Relaxed structures from a DFT study of a Si dangling bond (backed by two C and one N) near the interface of nitrided SiO2 on 4H-SiC(11-20)

They can include metastable forms and reference structures, such as a clean host or a free molecule. Learned potentials proposed many of the starting structures, and made any amorphous part.

A periodic cell (C68H3N12O60Si107, charge -1), relaxed in r2SCAN:
250
Lattice="10.6618 0 0 0 10.0772 0 0.2082 1.0451 27.3764" pbc="T T T"
C 2.752 2.053 0.472
Si 2.632 0.148 0.576
Si 8.002 0.41 0.736
Si 9.919 5.396 0.668
Si 6.186 7.829 0.718
C 6.292 9.7 0.705
Si 6.244 2.854 0.797
N 0.839 4.711 0.788
Si 4.598 5.292 0.789
Si 0.925 7.82 0.782
N 0.998 9.587 0.839
N 7.835 2.156 0.908
N 6.22 4.611 0.892
N 4.619 7.051 0.893
N 9.98 7.146 0.891
Si 1.262 3.036 1.154
C 10.643 2.092 2.132
C 8.929 4.67 2.126
C 3.611 9.652 2.124
Si 0.067 0.226 2.157
Si 5.354 0.29 2.2
C 5.305 2.167 2.249
Si 3.46 2.807 2.202
Si 8.899 2.777 2.169
C 3.634 4.696 2.239
Si 1.828 5.202 2.204
Si 7.161 5.285 2.201
C 1.87 7.135 2.22
C 7.193 7.174 2.155
Si 3.633 7.748 2.206
Si 8.966 7.802 2.18
C 8.95 9.695 2.156
Si 2.722 0.215 3.712
Si 8.065 0.257 3.73
Si 0.967 2.784 3.661
Si 9.824 5.289 3.728
C 9.825 7.189 3.747
Si 0.961 7.788 3.743
Si 6.293 7.81 3.733
C 0.937 9.682 3.735
C 6.281 9.701 3.728
C 2.714 2.089 3.771
C 8.056 2.157 3.751
Si 6.256 2.77 3.753
C 0.921 4.669 3.774
C 6.293 4.665 3.77
Si 4.513 5.291 3.767
C 4.519 7.188 3.774
Si 5.393 0.244 5.27
Si 0.065 0.257 5.27
C 0.063 2.144 5.266
C 5.387 2.138 5.298
Si 3.606 2.747 5.278
Si 8.953 2.764 5.277
C 3.608 4.644 5.294
C 8.941 4.655 5.279
Si 1.826 5.28 5.284
Si 7.171 5.284 5.29
C 1.846 7.176 5.292
C 7.177 7.183 5.279
Si 3.623 7.8 5.293
Si 8.952 7.808 5.279
C 3.617 9.679 5.273
C 8.947 9.696 5.277
C 2.721 2.137 6.833
C 8.056 2.142 6.83
Si 0.942 2.758 6.804
Si 6.279 2.764 6.819
C 0.948 4.648 6.832
C 6.279 4.654 6.832
Si 4.5 5.277 6.823
Si 9.838 5.283 6.81
C 4.509 7.173 6.836
C 9.84 7.179 6.822
Si 0.955 7.803 6.815
Si 6.284 7.802 6.81
C 0.949 9.69 6.826
C 6.281 9.691 6.816
Si 2.725 10.321 6.81
Si 8.06 10.326 6.812
Si 8.953 7.801 8.35
Si 5.392 10.324 8.345
C 5.386 2.141 8.36
C 10.72 2.137 8.363
Si 3.608 2.762 8.363
Si 8.944 2.761 8.362
C 3.612 4.65 8.369
C 8.945 4.651 8.361
Si 1.835 5.279 8.356
Si 7.17 5.284 8.356
C 1.844 7.176 8.357
C 7.176 7.178 8.351
Si 3.619 7.801 8.362
C 3.614 9.691 8.363
C 8.949 9.69 8.36
Si 0.064 10.322 8.363
C 2.717 2.137 9.919
C 8.049 2.138 9.912
Si 0.938 2.756 9.899
Si 6.271 2.765 9.888
C 0.944 4.645 9.902
C 6.279 4.654 9.901
Si 4.504 5.283 9.894
Si 9.83 5.277 9.895
C 4.516 7.181 9.908
C 9.845 7.173 9.891
Si 0.962 7.797 9.887
Si 6.293 7.803 9.881
C 0.952 9.687 9.923
C 6.284 9.691 9.882
Si 2.729 10.319 9.905
Si 8.062 10.321 9.894
C 10.71 2.131 11.444
C 5.388 2.15 11.427
C 8.93 4.643 11.448
C 3.625 4.659 11.439
Si 1.839 5.269 11.426
Si 7.157 5.288 11.434
C 1.855 7.177 11.417
C 7.184 7.185 11.418
Si 3.637 7.801 11.446
Si 8.971 7.801 11.421
C 8.946 9.693 11.443
Si 5.405 10.325 11.409
Si 8.926 2.748 11.458
Si 3.598 2.767 11.454
C 3.617 9.698 11.458
Si 10.724 10.311 11.47
C 2.671 2.146 13.042
C 8.025 2.128 13.043
Si 0.896 2.723 13.009
Si 6.256 2.772 12.979
C 0.937 4.627 12.979
C 6.272 4.662 13.018
Si 4.487 5.291 12.995
Si 9.85 5.285 12.955
C 4.56 7.174 13.019
C 9.895 7.172 12.959
Si 1.002 7.79 12.97
Si 6.326 7.799 12.972
C 6.299 9.694 12.953
Si 2.712 10.338 13.002
Si 8.076 10.3 13.006
C 0.957 9.678 13.079
N 2.019 7.108 14.242
N 10.581 2.006 14.329
N 5.23 2.144 14.262
N 3.498 4.628 14.317
N 7.329 7.14 14.278
Si 1.887 5.372 14.409
Si 8.943 7.818 14.434
N 9.015 9.581 14.35
Si 5.352 10.457 14.367
Si 8.996 2.766 14.535
Si 3.647 2.875 14.467
C 9.003 4.67 14.547
Si 7.246 5.381 14.462
Si 3.595 7.823 14.478
C 3.655 9.688 14.483
Si 10.604 10.33 14.559
H 3.146 10.045 15.389
O 6.349 10.112 15.583
O 0.925 5.156 15.732
O 9.649 7.112 15.75
H 8.418 2.275 15.806
O 6.465 4.931 15.809
Si 9.985 5.501 15.913
O 4.181 7.324 15.914
O 3.146 2.523 15.998
O 0.446 9.895 16.081
O 4.155 4.683 17.133
Si 5.74 5.048 17.228
Si 6.398 10.014 17.163
Si 3.336 3.32 17.413
O 9.547 5.055 17.41
Si 4.64 7.595 17.435
O 5.143 9.118 17.634
O 7.78 9.334 17.584
Si 0.535 9.967 17.712
O 6.418 1.411 17.773
O 5.843 6.563 17.77
O 0.398 1.439 18.125
O 1.903 3.575 18.088
O 6.407 3.997 18.251
O 1.956 9.423 18.263
O 4.222 2.498 18.506
O 3.433 7.332 18.476
O 10.083 9.142 18.57
Si 5.83 2.561 18.714
Si 0.947 2.655 19.018
Si 9.878 5.016 18.99
Si 8.528 9.276 19.008
O 0.441 6.032 19.326
Si 2.743 8.506 19.347
O 10.319 3.528 19.442
O 7.89 8.013 19.784
O 8.618 5.484 19.903
O 8.262 10.58 19.942
O 3.932 9.328 20.064
O 6.305 2.323 20.222
O 1.812 2.148 20.28
O 1.784 7.902 20.505
Si 0.659 6.779 20.754
Si 8.429 6.858 20.765
Si 7.204 1.197 20.965
O 9.896 7.399 21.227
Si 4.552 9.782 21.483
O 6.14 10.142 21.453
O 3.747 1.05 21.848
Si 2.345 1.837 21.763
O 1.032 5.708 21.914
O 7.451 6.625 22.016
O 8.057 1.955 22.114
O 1.176 0.969 22.481
O 4.288 8.581 22.527
O 2.632 3.177 22.625
O 9.682 4.105 22.631
O 6.999 4.214 22.906
Si 8.323 3.274 23.032
Si 10.834 5.143 23.177
Si 6.822 5.788 23.272
O 5.285 6.297 23.514
Si 4.914 7.866 23.835
O 10.153 6.35 23.972
O 6.356 8.532 24.064
Si 1.026 10.841 24.084
Si 2.326 3.396 24.207
O 1.186 4.527 24.262
O 10.133 10.74 24.438
O 1.895 9.569 24.517
O 8.573 2.794 24.561
O 7.661 5.978 24.646
O 1.672 2.053 24.825
O 8.859 8.258 25.004
O 7.554 10.528 24.983
O 3.629 3.776 25.056
Si 9.064 6.659 25.11
O 3.962 8.165 25.113
Si 8.883 1.339 25.196
Si 7.412 8.942 25.193
Si 2.823 9.129 25.773
Si 4.057 3.978 26.612
O 9.468 6.128 26.574
O 6.912 8.417 26.624
O 3.394 10.429 26.604
O 9.151 1.325 26.776
O 5.617 3.48 26.81
O 1.846 8.337 26.783
O 4.111 5.608 26.863
H 5.961 11.092 27.191

A periodic cell (C68H3N12O60Si107, net moment 1 μB), relaxed in r2SCAN:
250
Lattice="10.6618 0 0 0 10.0772 0 0.2082 1.0451 27.3764" pbc="T T T"
Si 2.635 0.169 0.597
C 2.733 2.127 0.558
Si 0.95 2.885 0.629
Si 8.016 0.404 0.726
Si 9.947 5.388 0.68
Si 6.196 7.819 0.711
C 6.302 9.692 0.701
Si 6.267 2.857 0.781
Si 4.587 5.289 0.776
Si 0.934 7.842 0.772
N 7.852 2.154 0.908
N 6.211 4.609 0.896
N 0.875 4.653 0.851
N 4.622 7.041 0.907
N 10.007 7.139 0.898
N 1.005 9.605 0.85
C 0.035 2.127 2.131
C 8.932 4.67 2.123
C 3.618 9.662 2.128
Si 0.074 0.239 2.169
Si 5.375 0.267 2.199
C 5.348 2.15 2.244
Si 3.582 2.748 2.202
Si 8.909 2.781 2.173
C 3.582 4.645 2.218
Si 1.821 5.278 2.204
Si 7.163 5.287 2.197
C 1.874 7.158 2.222
C 7.203 7.174 2.153
Si 3.645 7.756 2.209
Si 8.977 7.802 2.18
C 8.961 9.703 2.156
Si 2.718 0.221 3.71
Si 8.068 0.251 3.734
C 2.692 2.121 3.725
C 8.063 2.154 3.75
Si 0.919 2.756 3.72
C 0.933 4.648 3.746
Si 9.82 5.286 3.725
C 9.829 7.187 3.749
Si 6.297 7.802 3.733
C 0.937 9.69 3.74
C 6.285 9.694 3.728
Si 6.271 2.77 3.763
C 6.284 4.664 3.759
Si 4.494 5.277 3.762
C 4.516 7.178 3.767
Si 0.956 7.797 3.755
Si 0.059 0.243 5.283
Si 5.393 0.242 5.272
C 0.049 2.137 5.276
C 5.38 2.138 5.288
Si 3.598 2.754 5.275
Si 8.938 2.765 5.289
C 3.602 4.644 5.29
C 8.938 4.654 5.273
Si 1.825 5.276 5.285
Si 7.163 5.287 5.29
C 1.839 7.173 5.288
C 7.174 7.181 5.277
Si 3.618 7.8 5.291
Si 8.948 7.803 5.286
C 3.612 9.689 5.265
C 8.944 9.692 5.278
C 2.715 2.136 6.821
C 8.047 2.14 6.828
Si 0.939 2.76 6.818
Si 6.269 2.764 6.824
C 0.94 4.648 6.824
C 6.272 4.653 6.827
Si 4.495 5.28 6.826
Si 9.828 5.283 6.817
C 4.502 7.176 6.829
C 9.834 7.177 6.822
Si 0.949 7.8 6.822
Si 6.279 7.802 6.814
C 0.946 9.689 6.827
C 6.276 9.69 6.813
Si 2.721 10.319 6.815
Si 8.054 10.323 6.818
C 7.169 7.178 8.348
Si 5.386 10.323 8.35
C 5.379 2.14 8.356
C 10.712 2.136 8.359
Si 3.603 2.761 8.365
Si 8.935 2.761 8.368
C 8.937 4.65 8.358
C 3.605 4.65 8.362
Si 1.829 5.28 8.36
Si 7.163 5.284 8.36
C 1.838 7.175 8.355
Si 3.613 7.801 8.365
Si 8.946 7.8 8.356
C 3.609 9.691 8.359
C 8.943 9.689 8.359
Si 10.719 10.319 8.371
C 2.711 2.137 9.913
C 8.042 2.138 9.91
Si 0.931 2.756 9.904
Si 6.265 2.765 9.892
C 0.937 4.645 9.897
C 6.272 4.654 9.898
Si 4.497 5.283 9.897
Si 9.822 5.277 9.899
C 4.509 7.18 9.904
C 9.838 7.173 9.889
Si 0.955 7.797 9.892
Si 6.286 7.803 9.885
C 0.946 9.686 9.922
C 6.278 9.691 9.881
Si 2.722 10.318 9.909
Si 8.055 10.321 9.899
C 5.381 2.15 11.424
C 10.704 2.131 11.442
C 8.923 4.643 11.446
C 3.618 4.659 11.435
Si 1.832 5.269 11.429
Si 7.15 5.288 11.437
C 1.849 7.177 11.415
C 7.177 7.185 11.415
Si 3.63 7.801 11.449
Si 8.964 7.801 11.425
C 8.94 9.693 11.442
Si 5.398 10.325 11.413
Si 8.919 2.748 11.463
Si 3.592 2.767 11.456
C 3.611 9.698 11.456
Si 10.717 10.31 11.476
C 2.666 2.146 13.039
C 8.019 2.128 13.041
Si 0.89 2.723 13.011
Si 6.25 2.773 12.981
C 0.93 4.627 12.976
C 6.265 4.663 13.016
Si 4.48 5.292 12.997
Si 9.843 5.285 12.958
C 4.552 7.174 13.015
C 9.887 7.172 12.957
Si 0.995 7.79 12.973
Si 6.318 7.799 12.975
C 6.292 9.694 12.952
Si 2.705 10.339 13.006
Si 8.07 10.3 13.011
C 0.95 9.679 13.078
N 2.013 7.107 14.239
N 10.574 2.006 14.326
N 5.223 2.144 14.258
N 3.491 4.627 14.313
N 7.322 7.14 14.275
N 9.009 9.581 14.349
Si 1.88 5.372 14.411
Si 8.936 7.819 14.437
Si 5.347 10.457 14.373
Si 8.99 2.767 14.538
Si 3.642 2.875 14.47
C 8.996 4.67 14.546
Si 7.239 5.381 14.465
Si 3.588 7.823 14.48
C 3.65 9.688 14.483
Si 10.599 10.33 14.565
H 3.139 10.044 15.389
O 6.349 10.114 15.583
O 0.917 5.155 15.73
O 9.643 7.112 15.748
H 8.411 2.272 15.807
O 6.457 4.929 15.806
Si 9.977 5.501 15.917
O 4.18 7.318 15.907
O 3.141 2.521 15.998
O 0.442 9.896 16.082
O 4.151 4.68 17.129
Si 5.735 5.046 17.229
Si 6.394 10.012 17.165
Si 3.331 3.318 17.416
O 9.535 5.054 17.41
Si 4.636 7.592 17.431
O 5.135 9.117 17.626
O 7.773 9.331 17.59
Si 0.531 9.969 17.716
O 6.411 1.408 17.777
O 5.839 6.562 17.767
O 0.388 1.441 18.126
O 1.896 3.575 18.085
O 6.405 3.995 18.249
O 1.955 9.432 18.266
O 4.218 2.499 18.509
O 3.424 7.331 18.467
O 10.079 9.14 18.571
Si 5.827 2.561 18.716
Si 0.939 2.658 19.016
Si 9.868 5.018 18.99
Si 8.525 9.276 19.012
O 0.431 6.038 19.317
Si 2.743 8.506 19.343
O 10.314 3.533 19.445
O 7.886 8.018 19.797
O 8.612 5.486 19.91
O 8.264 10.584 19.944
O 3.94 9.313 20.064
O 6.303 2.326 20.225
O 1.807 2.152 20.279
O 1.783 7.906 20.502
Si 0.658 6.782 20.743
Si 8.429 6.86 20.772
Si 7.205 1.202 20.964
O 9.898 7.398 21.233
Si 4.558 9.779 21.478
O 6.143 10.145 21.458
O 3.743 1.041 21.843
Si 2.345 1.831 21.753
O 1.037 5.707 21.901
O 7.46 6.625 22.035
O 8.056 1.959 22.12
O 1.174 0.966 22.476
O 4.301 8.584 22.537
O 2.636 3.165 22.63
O 9.686 4.109 22.644
O 7.004 4.217 22.938
Si 8.328 3.274 23.037
Si 0.182 5.152 23.165
Si 6.838 5.793 23.293
O 5.301 6.304 23.555
Si 4.939 7.882 23.84
O 10.174 6.364 23.97
O 6.393 8.532 24.055
Si 1.02 10.84 24.073
Si 2.31 3.39 24.2
O 1.202 4.547 24.256
O 10.131 10.714 24.436
O 1.91 9.586 24.525
O 8.585 2.787 24.568
O 7.686 5.982 24.67
O 1.639 2.058 24.826
O 8.885 8.258 25.049
O 7.559 10.525 25.019
O 3.605 3.74 25.085
Si 9.095 6.658 25.115
O 4.009 8.219 25.135
Si 8.895 1.334 25.194
Si 7.43 8.935 25.198
Si 2.852 9.17 25.77
Si 4.049 3.993 26.614
O 9.535 6.122 26.579
O 6.905 8.398 26.623
O 3.396 10.489 26.613
O 9.174 1.322 26.78
O 5.602 3.477 26.826
O 4.114 5.621 26.843
O 1.888 8.367 26.796
H 5.971 11.083 27.187

A periodic cell (C68H3N12O60Si107, charge +1), relaxed in r2SCAN:
250
Lattice="10.6618 0 0 0 10.0772 0 0.2082 1.0451 27.3764" pbc="T T T"
C 2.709 2.122 0.523
Si 2.629 0.137 0.59
Si 8.015 0.404 0.712
Si 9.918 5.382 0.676
Si 6.197 7.82 0.704
C 6.301 9.694 0.691
Si 6.262 2.863 0.769
N 0.875 4.624 0.843
Si 4.589 5.3 0.768
Si 0.931 7.829 0.756
N 0.998 9.592 0.84
N 7.844 2.159 0.901
Si 1.1 2.931 0.886
N 6.206 4.612 0.891
N 4.62 7.045 0.906
N 10.008 7.122 0.895
C 0.02 2.114 2.099
C 8.929 4.67 2.122
C 7.201 7.176 2.149
C 3.614 9.667 2.122
C 8.957 9.703 2.147
Si 0.071 0.21 2.163
Si 5.376 0.262 2.193
C 5.346 2.148 2.232
Si 3.605 2.766 2.235
Si 8.88 2.79 2.171
C 3.583 4.651 2.216
Si 1.835 5.303 2.226
Si 7.155 5.293 2.197
C 1.871 7.164 2.215
Si 3.648 7.759 2.208
Si 8.974 7.798 2.179
Si 2.718 0.219 3.713
Si 8.065 0.249 3.734
C 2.691 2.124 3.724
C 8.061 2.154 3.743
C 0.931 4.654 3.74
Si 9.812 5.293 3.732
C 9.826 7.19 3.745
Si 6.297 7.805 3.735
C 0.934 9.695 3.733
C 6.282 9.698 3.722
Si 0.929 2.77 3.759
Si 6.267 2.774 3.766
C 6.282 4.666 3.755
Si 4.497 5.287 3.772
C 4.513 7.184 3.764
Si 0.951 7.8 3.759
Si 0.054 0.239 5.286
Si 5.392 0.244 5.275
C 0.041 2.137 5.269
C 5.379 2.14 5.284
Si 3.602 2.76 5.29
Si 8.928 2.769 5.293
C 3.6 4.648 5.288
C 8.935 4.657 5.27
Si 1.826 5.285 5.296
Si 7.16 5.291 5.295
C 1.837 7.179 5.284
C 7.171 7.184 5.273
Si 3.617 7.804 5.296
Si 8.944 7.806 5.29
C 3.61 9.693 5.26
C 8.94 9.695 5.272
C 2.712 2.139 6.818
C 8.045 2.143 6.824
Si 0.939 2.765 6.826
Si 6.267 2.768 6.829
C 0.937 4.652 6.82
C 6.271 4.657 6.824
Si 4.494 5.285 6.834
Si 9.825 5.288 6.823
C 4.5 7.18 6.827
C 9.832 7.181 6.818
Si 0.945 7.803 6.827
Si 6.277 7.806 6.819
C 0.943 9.693 6.822
C 6.273 9.694 6.809
Si 2.719 10.322 6.819
Si 8.05 10.325 6.823
C 7.167 7.181 8.345
C 5.377 2.143 8.352
C 10.71 2.139 8.354
Si 3.602 2.766 8.372
Si 8.933 2.764 8.372
C 3.603 4.654 8.36
C 8.935 4.653 8.356
Si 1.827 5.285 8.366
Si 7.161 5.289 8.365
C 1.835 7.179 8.351
Si 3.611 7.805 8.37
Si 8.943 7.803 8.361
C 3.607 9.695 8.356
C 8.941 9.693 8.355
Si 5.385 10.326 8.354
Si 10.716 10.322 8.375
C 2.709 2.14 9.911
C 8.041 2.141 9.907
Si 0.93 2.759 9.907
Si 6.264 2.769 9.895
C 0.935 4.648 9.894
C 6.27 4.658 9.896
Si 4.496 5.287 9.902
Si 9.821 5.28 9.904
C 4.507 7.184 9.902
C 9.836 7.176 9.887
Si 0.952 7.8 9.895
Si 6.284 7.807 9.889
C 0.945 9.69 9.919
C 6.276 9.694 9.878
Si 2.72 10.322 9.913
Si 8.053 10.324 9.903
C 10.702 2.134 11.439
C 5.38 2.153 11.421
C 8.922 4.646 11.444
C 3.616 4.662 11.434
Si 1.831 5.273 11.433
Si 7.149 5.291 11.441
C 1.847 7.179 11.413
C 7.175 7.188 11.414
Si 8.962 7.804 11.429
C 8.938 9.696 11.44
Si 5.397 10.329 11.416
Si 3.591 2.77 11.46
Si 8.918 2.751 11.466
Si 3.628 7.804 11.453
C 3.609 9.701 11.454
Si 10.716 10.313 11.479
C 2.665 2.15 13.038
C 8.018 2.131 13.039
Si 0.889 2.726 13.013
Si 6.25 2.776 12.983
C 0.929 4.63 12.975
C 6.264 4.666 13.014
Si 4.48 5.295 13.001
Si 9.842 5.288 12.961
C 4.551 7.178 13.014
C 9.886 7.175 12.956
Si 0.993 7.793 12.975
Si 6.317 7.803 12.978
C 6.291 9.697 12.951
Si 2.704 10.342 13.008
Si 8.068 10.303 13.013
C 0.949 9.681 13.075
N 2.012 7.11 14.237
N 10.573 2.008 14.323
N 5.223 2.146 14.256
N 3.49 4.63 14.311
N 7.321 7.142 14.274
N 9.009 9.583 14.347
Si 1.88 5.375 14.414
Si 8.934 7.821 14.44
Si 5.346 10.46 14.375
Si 8.99 2.77 14.541
Si 3.642 2.878 14.473
C 8.996 4.672 14.546
Si 7.238 5.383 14.468
Si 3.587 7.826 14.483
C 3.648 9.691 14.483
Si 10.598 10.332 14.565
H 3.138 10.047 15.389
O 6.349 10.113 15.582
O 0.916 5.156 15.729
O 9.643 7.113 15.748
H 8.408 2.272 15.806
O 6.455 4.926 15.804
Si 9.977 5.503 15.92
O 4.18 7.319 15.907
O 3.142 2.522 15.998
O 0.444 9.89 16.076
O 4.152 4.68 17.129
Si 5.736 5.046 17.23
Si 6.395 10.011 17.165
Si 3.334 3.318 17.418
O 9.536 5.053 17.411
Si 4.639 7.593 17.431
O 5.134 9.118 17.625
O 7.774 9.325 17.587
Si 0.532 9.963 17.711
O 6.418 1.408 17.775
O 5.843 6.563 17.764
O 0.384 1.436 18.114
O 1.897 3.571 18.085
O 6.408 3.996 18.25
O 1.956 9.43 18.262
O 4.221 2.498 18.509
O 3.428 7.329 18.468
O 10.082 9.133 18.567
Si 5.831 2.561 18.713
Si 0.937 2.65 19.005
Si 9.87 5.011 18.99
Si 8.529 9.27 19.006
O 0.434 6.029 19.32
Si 2.743 8.504 19.338
O 10.315 3.524 19.445
O 7.894 8.013 19.798
O 8.616 5.477 19.914
O 8.267 10.577 19.941
O 3.936 9.317 20.063
O 6.307 2.324 20.224
O 1.804 2.133 20.268
O 1.786 7.903 20.502
Si 0.665 6.777 20.741
Si 8.436 6.854 20.769
Si 7.208 1.195 20.955
O 9.904 7.383 21.242
Si 4.56 9.778 21.472
O 6.144 10.143 21.46
Si 2.343 1.82 21.738
O 3.739 1.034 21.857
O 1.052 5.703 21.905
O 7.469 6.621 22.038
O 8.06 1.948 22.119
O 1.169 0.966 22.476
O 4.306 8.581 22.536
O 2.624 3.161 22.617
O 9.687 4.109 22.642
O 7.005 4.207 22.94
Si 8.33 3.267 23.024
Si 0.184 5.148 23.156
Si 6.843 5.784 23.285
O 5.308 6.296 23.56
Si 4.949 7.876 23.829
O 10.186 6.361 23.971
O 6.403 8.526 24.055
Si 1.021 10.834 24.067
Si 2.3 3.381 24.18
O 1.188 4.532 24.267
O 10.137 10.697 24.449
O 1.913 9.58 24.524
O 8.592 2.78 24.56
O 7.69 5.971 24.671
O 1.639 2.054 24.834
O 7.565 10.514 25.044
O 3.596 3.741 25.071
Si 9.098 6.645 25.104
O 4.021 8.21 25.134
O 8.894 8.245 25.074
Si 8.899 1.329 25.186
Si 7.436 8.922 25.199
Si 2.858 9.155 25.755
Si 4.053 4.015 26.58
O 9.552 6.088 26.571
O 6.902 8.385 26.625
O 3.395 10.477 26.612
O 9.187 1.348 26.778
O 5.587 3.48 26.822
O 4.099 5.631 26.843
O 1.897 8.351 26.791
H 5.971 11.081 27.174

A periodic cell (C68H3N12O60Si107, charge -1), relaxed in r2SCAN:
250
Lattice="10.6618 0 0 0 10.0772 0 0.2082 1.0451 27.3764" pbc="T T T"
Si 0.817 2.852 0.385
Si 2.637 0.193 0.6
C 2.759 2.111 0.568
Si 8.013 0.4 0.737
Si 9.966 5.392 0.683
Si 6.193 7.817 0.715
C 6.298 9.689 0.711
Si 6.271 2.85 0.788
N 0.871 4.685 0.848
Si 4.584 5.277 0.781
Si 0.932 7.849 0.787
N 7.853 2.144 0.917
N 6.213 4.605 0.903
N 4.622 7.034 0.908
N 10.003 7.154 0.905
N 1.009 9.608 0.86
C 8.933 4.669 2.125
C 3.619 9.655 2.135
Si 0.075 0.262 2.17
Si 5.37 0.27 2.204
C 0.036 2.126 2.15
Si 3.565 2.734 2.18
Si 8.934 2.772 2.17
C 3.578 4.638 2.221
Si 1.806 5.26 2.184
Si 7.168 5.282 2.198
C 1.877 7.155 2.231
C 7.202 7.171 2.156
Si 3.641 7.753 2.21
Si 8.978 7.805 2.181
C 8.96 9.7 2.164
C 5.35 2.15 2.255
Si 2.716 0.219 3.706
Si 8.071 0.254 3.733
C 2.693 2.115 3.727
Si 0.912 2.745 3.692
Si 9.825 5.279 3.718
Si 6.296 7.799 3.731
C 0.938 9.685 3.746
C 6.287 9.691 3.734
C 8.063 2.154 3.756
Si 6.274 2.767 3.761
C 0.934 4.641 3.751
C 6.283 4.661 3.764
Si 4.489 5.269 3.754
C 4.517 7.172 3.77
C 9.83 7.183 3.754
Si 0.959 7.795 3.752
Si 0.062 0.245 5.278
Si 5.393 0.24 5.27
C 0.054 2.136 5.286
C 5.379 2.134 5.294
Si 3.595 2.748 5.264
Si 8.944 2.76 5.284
C 3.602 4.639 5.293
C 8.939 4.652 5.277
Si 1.823 5.268 5.276
Si 7.165 5.282 5.286
C 1.841 7.168 5.294
C 7.175 7.178 5.28
Si 3.618 7.795 5.287
Si 8.951 7.801 5.282
C 3.614 9.684 5.269
C 8.946 9.69 5.282
C 2.716 2.132 6.824
C 8.048 2.138 6.833
Si 0.939 2.756 6.813
Si 6.27 2.76 6.82
C 0.941 4.645 6.828
C 6.274 4.65 6.83
Si 4.495 5.275 6.82
Si 9.83 5.279 6.812
C 4.504 7.172 6.832
C 9.836 7.174 6.826
Si 0.951 7.796 6.818
Si 6.28 7.799 6.81
C 0.947 9.685 6.832
C 6.277 9.687 6.817
Si 2.722 10.316 6.81
Si 8.056 10.321 6.814
Si 5.388 10.32 8.346
C 5.381 2.137 8.36
C 10.714 2.133 8.366
Si 3.604 2.758 8.36
Si 8.937 2.757 8.365
C 3.606 4.647 8.365
C 8.939 4.647 8.361
Si 1.83 5.277 8.355
Si 7.164 5.281 8.356
C 1.84 7.172 8.359
C 7.171 7.175 8.351
Si 3.615 7.798 8.361
Si 8.948 7.797 8.352
C 3.611 9.688 8.363
C 8.945 9.687 8.362
Si 10.722 10.317 8.368
C 2.712 2.134 9.916
C 8.043 2.135 9.914
Si 0.932 2.753 9.902
Si 6.266 2.762 9.889
C 0.939 4.642 9.9
C 6.274 4.651 9.9
Si 4.498 5.28 9.893
Si 9.824 5.274 9.896
C 4.511 7.177 9.907
C 9.84 7.17 9.892
Si 0.957 7.794 9.889
Si 6.288 7.8 9.882
C 0.948 9.683 9.926
C 6.279 9.688 9.883
Si 2.724 10.315 9.906
Si 8.057 10.318 9.896
C 5.383 2.147 11.426
C 10.705 2.128 11.446
C 8.925 4.64 11.448
C 3.62 4.656 11.437
Si 1.833 5.267 11.426
Si 7.152 5.285 11.434
C 1.851 7.174 11.418
C 7.179 7.182 11.418
Si 3.632 7.799 11.446
Si 8.967 7.799 11.423
C 8.942 9.691 11.444
Si 5.4 10.323 11.411
Si 8.921 2.745 11.46
Si 3.593 2.764 11.453
C 3.612 9.696 11.458
Si 10.719 10.308 11.474
C 2.667 2.144 13.041
C 8.02 2.125 13.044
Si 0.891 2.721 13.01
Si 6.251 2.77 12.98
C 0.932 4.625 12.978
C 6.266 4.66 13.018
Si 4.481 5.289 12.995
Si 9.844 5.282 12.956
C 4.555 7.171 13.017
C 9.89 7.17 12.959
Si 0.997 7.788 12.972
Si 6.321 7.797 12.973
C 6.294 9.692 12.954
Si 2.707 10.336 13.004
Si 8.072 10.298 13.009
C 0.952 9.676 13.082
N 2.014 7.105 14.242
N 10.576 2.005 14.329
N 5.225 2.142 14.261
N 3.493 4.626 14.315
N 7.324 7.138 14.277
Si 1.882 5.37 14.41
Si 8.938 7.817 14.436
N 9.011 9.579 14.352
Si 5.349 10.455 14.37
Si 8.992 2.764 14.537
Si 3.642 2.873 14.468
C 8.998 4.668 14.546
Si 7.241 5.379 14.463
Si 3.591 7.82 14.478
C 3.652 9.686 14.484
Si 10.6 10.329 14.565
H 3.142 10.041 15.389
O 6.35 10.114 15.583
O 0.918 5.154 15.731
O 9.644 7.111 15.749
H 8.414 2.273 15.808
O 6.46 4.931 15.809
Si 9.978 5.499 15.915
O 4.183 7.318 15.908
O 3.141 2.522 15.999
O 0.441 9.902 16.087
O 4.151 4.681 17.129
Si 5.734 5.047 17.229
Si 6.396 10.015 17.164
Si 3.33 3.32 17.415
O 9.534 5.053 17.408
Si 4.635 7.594 17.431
O 5.139 9.116 17.626
O 7.778 9.341 17.589
Si 0.532 9.977 17.721
O 6.407 1.412 17.773
O 5.836 6.562 17.771
O 0.391 1.448 18.135
O 1.897 3.579 18.085
O 6.402 3.996 18.251
O 1.957 9.439 18.267
O 4.216 2.5 18.508
O 3.42 7.336 18.462
O 10.08 9.148 18.575
Si 5.824 2.561 18.718
Si 0.944 2.666 19.026
Si 9.868 5.027 18.99
Si 8.525 9.283 19.015
O 0.425 6.055 19.308
Si 2.744 8.511 19.345
O 10.318 3.544 19.447
O 7.878 8.022 19.788
O 8.61 5.496 19.905
O 8.263 10.591 19.946
O 3.946 9.311 20.061
O 6.301 2.325 20.224
O 1.813 2.166 20.286
O 1.779 7.912 20.499
Si 0.649 6.793 20.74
Si 8.421 6.869 20.771
Si 7.204 1.205 20.972
O 9.889 7.418 21.219
Si 4.558 9.779 21.481
O 6.145 10.142 21.454
O 3.751 1.048 21.828
Si 2.351 1.839 21.766
O 1.016 5.712 21.888
O 7.45 6.633 22.026
O 8.051 1.969 22.12
O 1.183 0.956 22.467
O 4.293 8.585 22.533
O 2.65 3.167 22.638
O 9.682 4.111 22.642
O 7 4.227 22.927
Si 8.322 3.283 23.047
Si 0.177 5.154 23.169
Si 6.831 5.802 23.294
O 5.293 6.311 23.544
Si 4.925 7.885 23.848
O 10.164 6.366 23.966
O 6.374 8.542 24.056
Si 1.019 10.84 24.071
Si 2.32 3.396 24.218
O 1.22 4.559 24.228
O 10.124 10.742 24.419
O 1.892 9.575 24.527
O 8.568 2.799 24.574
O 7.682 5.994 24.662
O 1.659 2.048 24.806
O 8.872 8.275 25.008
O 7.552 10.539 24.985
O 3.619 3.738 25.092
Si 9.089 6.676 25.117
O 3.988 8.219 25.131
Si 8.889 1.344 25.199
Si 7.423 8.952 25.191
Si 2.836 9.175 25.782
Si 4.048 3.97 26.64
O 9.505 6.174 26.585
O 6.909 8.415 26.618
O 3.391 10.488 26.613
O 9.15 1.284 26.781
O 5.621 3.478 26.822
O 4.123 5.608 26.845
O 1.878 8.371 26.802
H 5.966 11.085 27.199
